Relaxed structures from a DFT study of an O vacancy near the interface of amorphous HfO2 on amorphous InGaZnO4

They can include metastable forms and reference structures, such as a clean host or a free molecule. Learned potentials proposed many of the starting structures, and made any amorphous part.

A reaction's end (Ga20HHf40In20O159Zn20, charge +1), relaxed in HSE06:
260
Lattice="11 0 0 0 11 0 0 0 26.3517" pbc="T T T"
O 7.977 1.131 0.002
O 6.07 8.438 0.09
In 1.707 9.339 0.256
O 4.285 5.807 0.435
O 5.23 0.11 0.484
Ga 0.798 4.311 0.701
O 3.432 8.337 0.675
O 10.358 5.589 0.851
Zn 5.214 2.044 1.043
In 9.681 2.019 0.966
O 0.17 7.968 1.125
Zn 6.941 7.405 1.526
O 7.69 9.829 1.49
O 7.189 5.364 1.61
In 4.866 9.578 1.821
In 1.904 1.021 1.949
O 0.691 2.779 1.943
In 9.697 9.497 1.891
O 0.742 10.289 1.873
O 1.798 5.329 1.978
Zn 7.279 0.617 2.058
O 3.632 2.149 2.248
Ga 8.983 5.489 2.212
In 3.602 6.629 2.223
O 8.734 7.425 2.297
O 6.608 2.403 2.412
Ga 0.631 6.753 2.455
O 9.235 3.656 2.648
O 9.26 0.842 2.696
O 5.357 7.739 2.753
O 3.219 10.431 2.838
Zn 2.962 3.803 2.891
Zn 6.196 4.216 2.89
O 1.968 7.812 3.1
O 5.867 10.83 3.399
O 4.511 4.906 3.457
O 10.443 5.922 3.618
Ga 1.643 9.605 3.579
Zn 4.251 0.916 3.739
In 0.097 3.84 3.786
Zn 8.154 2.452 3.873
O 10.283 9.261 3.937
O 1.219 0.588 4.11
O 7.638 5.954 4.508
In 9.09 7.569 4.516
In 10.192 0.341 4.616
O 1.987 4.01 4.568
In 5.778 7.167 4.722
O 3.667 6.838 4.936
Ga 6.843 10.358 4.856
O 7.269 8.621 4.984
O 6.776 3.251 5.068
O 10.212 2.626 5.192
O 8.178 0.644 5.251
O 3.739 1.682 5.421
O 2.055 9.415 5.428
In 3.623 4.839 5.544
Ga 7.244 4.806 5.896
In 2.016 0.597 6.101
Zn 5.43 2.141 6.088
Ga 2.997 8.011 6.137
O 5.976 0.066 6.335
O 5.625 5.617 6.297
O 9.901 7.476 6.458
O 10.959 10.719 6.508
O 4.74 8.464 6.724
Zn 0.369 8.768 6.764
Ga 10.629 3.03 6.943
Ga 7.734 0.954 7.097
O 0.059 4.743 7.434
O 8.312 4.884 7.402
O 1.807 7.412 7.38
Ga 4.87 10.131 7.478
O 0.99 1.9 7.607
O 3.286 4.499 7.558
Ga 9.75 6.072 7.586
O 6.468 2.217 7.727
Zn 5.546 6.96 7.725
O 3.127 10.691 7.707
O 9.188 2.152 7.77
Zn 1.733 5.593 8.084
O 8.451 10.58 8.09
In 10.386 0.369 8.444
O 7.171 7.28 8.701
O 0.585 9.521 8.844
In 7.794 3.444 8.929
O 5.739 10.392 9.047
Zn 2.026 2.248 9.161
Ga 4.197 4.524 9.249
O 4.497 6.425 9.255
O 10.23 6.654 9.331
In 7.546 9.186 9.276
Ga 2.364 9.983 9.261
Zn 5.501 1.373 9.454
O 3.928 2.676 9.55
O 6.098 4.474 10.001
O 3.62 8.893 10.022
O 2.389 5.383 10.103
Ga 10.886 8.309 10.063
O 2.15 0.459 10.281
O 7.168 1.956 10.305
O 10.078 0.902 10.406
In 6.311 6.59 10.544
Ga 3.145 7.122 10.537
O 8.999 3.954 10.61
O 9.266 9.005 10.605
Ga 9.609 5.679 10.784
O 1.344 2.738 10.95
O 1.377 7.882 11.067
O 6.477 8.766 11.099
Ga 4.904 9.825 11.114
O 5.031 0.651 11.303
In 8.315 0.671 11.382
Zn 0.641 0.617 11.549
In 3.383 1.833 11.565
Ga 1.697 4.396 11.618
O 8.157 6.418 11.617
Zn 6.766 3.354 11.7
O 10.992 5.2 11.9
O 4.532 6.723 11.865
O 3.475 3.905 12.152
In 9.866 3.238 12.458
In 8.57 8.445 12.536
O 0.31 9.965 12.574
O 4.236 9.408 12.805
O 7.937 2.175 12.912
Ga 4.445 5.219 12.882
Ga 1.047 8.33 12.945
O 8.098 10.511 13.031
O 10.789 1.58 13.205
O 6.163 4.516 13.157
O 2.667 1.03 13.335
O 10.384 7.488 13.336
O 2.005 6.716 13.455
Zn 5.534 8.271 13.513
O 1.173 3.93 13.596
Zn 7.735 5.794 13.67
O 7.232 7.636 13.841
Zn 10.284 10.734 13.948
O 9.388 4.617 13.974
Hf 0.232 5.738 14.107
Zn 3.268 10.33 14.155
Hf 1.45 2.135 14.455
Hf 7.441 0.989 14.64
O 4.249 5.53 14.71
O 1.845 8.864 14.755
O 5.677 2.271 15.111
Hf 2.985 7.154 15.267
Hf 5.651 4.251 15.402
O 4.717 8.215 15.353
O 8.986 10.918 15.395
O 0.679 0.329 15.518
O 7.334 5.202 15.642
O 8.468 2.377 15.742
O 6.106 10.845 15.743
O 1.659 5.673 15.833
O 2.907 2.62 15.852
O 10.217 6.032 15.896
O 0.148 2.794 15.953
Hf 9.162 4.318 16.142
O 3.36 10.737 16.076
Hf 4.54 1.26 16.545
Hf 10.027 1.182 16.573
Hf 1.32 9.745 16.71
Hf 5.828 9.061 16.794
O 7.487 8.024 16.942
O 10.806 8.257 17.14
O 2.4 7.862 17.151
O 5.407 4.34 17.355
Hf 0.611 6.418 17.433
Hf 1.771 3.344 17.47
O 10.871 4.346 17.635
O 10.485 10.6 17.776
O 8.307 4.629 17.937
O 5.086 7.441 17.956
O 5.883 1.511 18.06
Hf 9.026 8.713 18.115
Hf 6.712 6.121 18.161
O 3.488 2.288 18.267
O 9.338 1.931 18.373
O 2.233 10.272 18.378
O 5.084 9.972 18.521
O 2.079 5.123 18.575
O 7.948 10.356 18.57
O 1.044 1.988 18.672
Hf 3.534 8.523 19.033
Hf 5.233 3.242 19.17
Hf 9.803 3.76 19.216
O 8.136 7.177 19.213
O 10.572 6.134 19.315
Hf 9.721 0.294 19.608
Hf 6.342 0.292 19.743
Hf 2.589 0.861 19.689
O 5.842 5.314 19.726
O 1.673 7.744 19.717
O 10.002 9.073 19.927
O 6.864 2.571 20.204
O 4.578 1.301 20.38
Hf 1.327 5.732 20.375
O 8.646 4.709 20.51
H 9.852 2.089 20.618
O 2.989 9.951 20.633
O 0.516 0.208 20.662
O 0.305 3.97 20.727
O 4.26 7.636 20.685
O 4.184 3.844 20.813
O 8.186 0.261 20.921
Hf 9.232 6.617 20.92
Hf 0.811 9.122 21.046
O 2.275 2.018 21.406
O 6.041 9.95 21.417
Hf 4.62 5.76 21.612
O 0.125 7.015 21.732
Hf 7.46 3.667 21.783
Hf 0.386 2.175 21.863
O 7.949 7.818 21.867
O 2.504 5.92 21.971
O 6.451 5.303 22.305
Hf 4.203 9.26 22.269
Hf 7.94 9.767 22.34
Hf 4.14 2.361 22.351
O 10.13 9.526 22.546
O 2.088 8.688 22.597
O 8.873 5.568 22.828
O 4.098 0.259 22.853
O 6.201 2.461 22.918
O 8.91 2.788 22.953
O 5.067 7.439 23.108
O 4.133 4.299 23.233
O 0.631 0.795 23.448
Hf 1.512 6.973 23.444
O 0.496 3.357 23.498
Hf 7.207 6.776 23.601
O 8.585 0.115 23.941
O 7.249 8.838 24.062
Hf 9.762 4.348 24.195
O 3.26 2.108 24.309
Hf 7.507 1.879 24.421
Hf 10.451 10.366 24.361
O 0.05 6.004 24.536
O 3.967 9.316 24.506
O 6.172 0.349 24.59
O 2.923 6.384 24.683
Hf 4.167 0.269 24.897
O 5.851 5.902 24.916
O 0.638 8.605 24.891
Hf 1.229 2.032 25.007
O 8.114 3.689 25.18
Hf 3.939 4.409 25.209
O 8.441 6.501 25.244
Hf 4.543 7.463 25.345
Hf 10.142 7.256 25.843
Hf 7.305 10.032 25.787
O 10.857 0.732 25.911
O 5.423 3.206 25.894
O 10.647 3.287 25.889
O 9.319 9.253 25.851
O 2.184 3.706 25.986
O 2.416 0.39 26.14
Zn 6.802 4.722 26.176

A reaction's end (Ga20HHf40In20O159Zn20, charge +1), relaxed in HSE06:
260
Lattice="11 0 0 0 11 0 0 0 26.3517" pbc="T T T"
O 7.887 1.168 0.052
O 6.045 8.395 0.053
In 1.665 9.246 0.282
O 4.261 5.745 0.419
O 5.114 0.085 0.468
Ga 0.749 4.281 0.668
O 3.417 8.283 0.664
O 10.263 5.496 0.809
In 9.672 1.98 0.978
Zn 5.133 1.966 1.138
O 0.172 7.864 1.117
O 7.617 9.814 1.484
O 7.205 5.348 1.558
Zn 6.932 7.439 1.559
In 4.815 9.569 1.84
O 0.614 2.738 1.874
O 1.754 5.298 1.937
In 9.658 9.49 1.905
O 0.705 10.225 1.853
In 1.825 0.976 1.994
Zn 7.275 0.605 2.127
O 3.549 2.12 2.248
In 3.587 6.585 2.227
Ga 8.962 5.47 2.265
O 8.738 7.434 2.265
O 6.572 2.397 2.39
Ga 0.635 6.718 2.498
O 9.264 0.729 2.652
O 9.192 3.604 2.656
O 5.33 7.731 2.737
Zn 6.176 4.222 2.845
Zn 2.929 3.792 2.898
O 3.157 10.394 2.852
O 1.967 7.789 3.101
O 4.482 4.911 3.391
O 5.808 10.834 3.384
O 10.407 5.891 3.607
Ga 1.563 9.566 3.61
Zn 4.164 0.87 3.782
In 0.062 3.793 3.791
Zn 8.114 2.477 3.935
O 10.313 9.238 3.937
O 1.163 0.582 4.098
O 7.608 5.961 4.419
In 9.061 7.579 4.514
In 10.15 0.325 4.645
O 1.947 4.01 4.553
In 5.718 7.2 4.729
Ga 6.795 10.373 4.849
O 7.244 8.64 4.945
O 6.711 3.283 5.049
O 3.602 6.793 4.963
O 8.132 0.679 5.217
O 10.164 2.616 5.216
O 3.66 1.689 5.425
O 1.985 9.402 5.449
In 3.634 4.776 5.546
Ga 7.221 4.845 5.844
In 1.941 0.632 6.131
Zn 5.359 2.183 6.077
Ga 2.941 7.997 6.146
O 5.934 0.107 6.303
O 5.613 5.656 6.286
O 9.888 7.522 6.433
O 10.918 10.762 6.554
O 4.698 8.507 6.652
Zn 0.331 8.824 6.775
Ga 10.585 3.074 6.966
Ga 7.709 0.987 7.083
O 8.285 4.93 7.346
O 0.019 4.796 7.439
Ga 4.822 10.165 7.438
O 1.768 7.479 7.456
O 3.23 4.468 7.59
Ga 9.705 6.128 7.567
O 0.936 1.941 7.672
O 6.411 2.221 7.717
Zn 5.535 7.033 7.683
O 3.089 10.744 7.721
O 9.138 2.206 7.799
Zn 1.706 5.621 8.011
O 8.449 10.645 8.107
In 10.342 0.478 8.534
O 7.155 7.344 8.668
In 7.671 3.518 8.862
O 0.552 9.671 8.984
O 5.713 10.401 8.994
Zn 2.034 2.377 9.182
Ga 4.205 4.571 9.208
O 4.421 6.531 9.184
O 10.113 6.767 9.307
In 7.52 9.242 9.279
Ga 2.352 10.092 9.29
Zn 5.544 1.358 9.421
O 3.929 2.701 9.655
O 6.018 4.562 9.895
Ga 10.826 8.363 10.101
O 3.567 8.963 10.057
O 2.464 5.384 10.174
O 7.144 2.035 10.338
O 2.234 0.594 10.355
In 6.238 6.631 10.47
Ga 3.103 7.176 10.485
O 10.008 1.027 10.607
O 8.826 4.034 10.557
Ga 9.42 5.762 10.706
O 9.222 9.127 10.677
O 0.996 2.971 10.768
O 1.333 7.861 11.081
O 6.428 8.749 11.12
Ga 4.862 9.768 11.194
O 5.267 0.54 11.347
In 8.102 0.573 11.424
Zn 0.705 0.578 11.535
In 3.637 1.708 11.581
Ga 1.605 4.493 11.55
O 8.021 6.489 11.611
O 10.838 5.298 11.739
Zn 7.057 3.386 11.781
O 4.457 6.656 11.841
In 10.117 2.932 11.89
O 3.317 3.66 12.407
In 8.393 8.535 12.572
O 0.623 10.086 12.704
Ga 4.405 5.091 12.761
O 4.062 9.336 12.819
O 8.305 2.168 12.898
Ga 1.077 8.378 12.942
O 6.098 4.408 13.116
O 0.345 1.777 13.207
O 10.281 7.689 13.209
O 7.975 10.541 13.192
O 1.184 4.306 13.448
O 3.019 1.09 13.464
Zn 5.328 8.1 13.459
Zn 7.513 5.821 13.608
O 1.81 6.799 13.627
Hf 10.882 5.851 13.787
O 9.165 4.76 13.922
O 7.082 7.654 13.862
Zn 10.962 0.036 14.172
Hf 1.998 2.645 14.168
Zn 3.245 10.312 14.295
O 4.196 5.542 14.552
Hf 7.878 0.999 14.727
O 1.87 8.888 14.97
O 6.186 2.325 15.182
Hf 2.906 7.024 15.342
O 4.616 8.095 15.336
O 9.517 0.184 15.429
Hf 5.466 4.2 15.393
O 3.617 2.919 15.709
O 7.119 5.287 15.661
O 1.027 0.247 15.838
O 0.947 2.748 15.838
O 10.443 5.977 15.779
O 8.996 2.521 15.91
O 6.603 10.892 15.943
Hf 9.011 4.503 16.006
O 4.069 10.649 16.085
O 2.041 5.351 16.216
Hf 4.994 1.317 16.528
Hf 5.615 9.176 16.671
Hf 10.613 1.464 16.793
Hf 1.107 9.52 16.83
O 7.327 8.085 16.947
O 2.246 7.709 17.241
O 10.643 8.063 17.244
Hf 2.169 3.443 17.321
O 5.376 4.374 17.396
O 10.769 4.158 17.469
Hf 0.623 6.228 17.456
O 10.432 10.547 17.805
O 8.213 4.755 17.882
O 4.941 7.512 17.923
Hf 6.544 6.178 18.07
Hf 8.872 8.609 18.097
O 6.11 1.545 18.174
O 3.672 2.26 18.207
O 1.235 1.855 18.309
O 2.262 10.164 18.312
O 5.055 9.982 18.597
O 2.034 5.005 18.732
O 9.576 1.923 18.757
O 7.919 10.259 18.882
Hf 9.644 3.939 19.117
Hf 3.425 8.463 19.053
Hf 5.336 3.295 19.239
O 8.051 7.156 19.189
O 10.54 5.996 19.289
Hf 2.63 0.858 19.545
Hf 9.687 0.101 19.562
Hf 6.207 0.157 19.742
O 5.71 5.417 19.698
O 1.628 7.67 19.807
O 9.974 8.916 19.969
O 6.974 2.786 20.284
O 4.614 1.299 20.378
O 8.558 4.849 20.513
Hf 1.246 5.6 20.453
O 0.195 3.805 20.646
O 2.902 9.951 20.625
O 0.394 0.235 20.664
O 4.224 7.658 20.726
O 4.186 3.815 20.822
Hf 9.195 6.699 20.902
Hf 0.784 9.085 21.085
O 8.302 0.451 21.171
O 2.289 1.958 21.295
O 6.085 9.95 21.471
Hf 4.588 5.739 21.592
H 8.496 1.221 21.737
O 0.086 6.94 21.77
Hf 0.397 2.127 21.893
Hf 7.563 3.729 21.923
O 7.891 7.799 21.901
O 2.475 5.864 21.991
Hf 4.124 2.304 22.33
O 6.409 5.308 22.292
Hf 4.148 9.21 22.274
O 9.345 2.758 22.462
Hf 7.908 9.726 22.479
O 2.062 8.639 22.604
O 10.098 9.483 22.571
O 4.062 0.194 22.833
O 8.85 5.522 22.845
O 6.225 2.418 22.897
O 5.053 7.411 23.129
O 4.122 4.231 23.243
O 0.605 0.756 23.476
O 0.735 3.333 23.458
Hf 1.483 6.935 23.478
Hf 7.157 6.733 23.59
Hf 9.936 4.214 24.015
O 8.534 -0.001 24.051
O 7.222 8.765 24.101
O 3.254 2.022 24.3
Hf 10.395 10.339 24.414
O 0.002 5.932 24.521
O 3.865 9.22 24.485
O 6.082 0.222 24.58
O 8.082 3.701 24.742
O 2.906 6.295 24.675
Hf 6.923 2.039 24.809
Hf 4.068 0.156 24.9
O 5.803 5.797 24.896
O 0.597 8.517 24.894
Hf 1.252 1.953 25.045
Hf 3.929 4.386 25.207
O 8.329 6.521 25.306
Hf 4.524 7.412 25.367
O 5.455 2.998 25.803
O 10.597 3.248 25.78
Hf 7.306 10.001 25.796
O 10.811 0.698 25.939
Hf 10.101 7.184 25.875
O 9.307 9.194 25.912
O 2.173 3.662 25.984
Zn 7.154 4.983 26.044
O 2.344 0.322 26.111
